Relaxed point defects in Hf2V2C3 (C2/m)

Each is one defect in a periodic cell, named by the atoms that it adds and removes. Nearby atoms may have rearranged, and its site needn't be the most stable one. Unless it was free, the lattice is the bulk crystal's, which may come from another functional.

One interstitial Cl atom (C30ClHf20V20), relaxed in r2SCAN with the lattice free:
71
Lattice="3.7771 7.8962 5.0372 -3.7771 7.8962 -5.0372 -3.2297 0 10.0936" pbc="T T T"
V -2.558 7.909 -3.4
C -2.299 4.759 -1.32
C -2.183 7.909 -1.289
C -2.299 11.06 -1.32
Hf -3.883 6.308 -0.704
Hf -3.883 9.511 -0.704
Hf -1.459 4.744 0.786
Hf -1.445 7.909 0.802
Hf -1.459 11.075 0.786
C -3.06 6.325 1.333
C -3.06 9.494 1.333
V 1.085 3.174 1.708
V 1.062 6.323 1.716
V -4.309 7.909 1.744
V 1.062 9.496 1.716
V 1.085 12.645 1.708
Cl -0.799 0.013 2.516
V -2.683 3.174 3.323
V -2.66 6.323 3.315
V -2.66 9.496 3.315
V -2.683 12.645 3.323
C -3.902 4.74 3.727
C 1.462 6.325 3.699
C -3.886 7.909 3.725
C 1.462 9.494 3.699
C -3.903 11.078 3.727
Hf -0.139 4.744 4.245
Hf -5.5 6.323 4.236
Hf -0.153 7.909 4.229
Hf -5.5 9.496 4.236
Hf -0.139 11.075 4.245
C -6.948 7.909 4.933
C -1.606 3.162 5.047
C -1.602 6.319 5.036
C -1.602 9.5 5.036
C -1.606 12.657 5.047
C -1.657 0.013 5.154
Hf 2.285 6.308 5.735
Hf 2.285 9.511 5.735
Hf -3.073 4.746 5.821
Hf -3.048 7.909 5.811
Hf -3.073 11.073 5.821
C -4.65 6.304 6.341
C 0.585 7.909 6.32
C -4.65 9.515 6.341
C 0.701 4.759 6.351
C 0.701 11.06 6.351
V -0.527 3.185 6.774
V -0.552 6.333 6.765
V -0.552 9.485 6.765
V -0.527 12.634 6.774
V -4.301 3.185 8.35
V -4.276 6.333 8.36
V 0.96 7.909 8.431
V -4.276 9.485 8.36
V -4.301 12.634 8.35
C -0.178 6.304 8.784
C -0.178 9.515 8.784
Hf -1.755 4.746 9.304
Hf -1.78 7.909 9.314
Hf -1.755 11.073 9.304
C -3.222 3.162 10.077
C -3.226 6.319 10.088
C -3.226 9.5 10.088
C -3.222 12.657 10.078
Hf 0.672 6.323 10.889
Hf 0.672 9.496 10.889
C -0.925 4.74 11.398
C -0.941 7.909 11.4
C -0.925 11.078 11.398
V -0.519 7.909 13.38
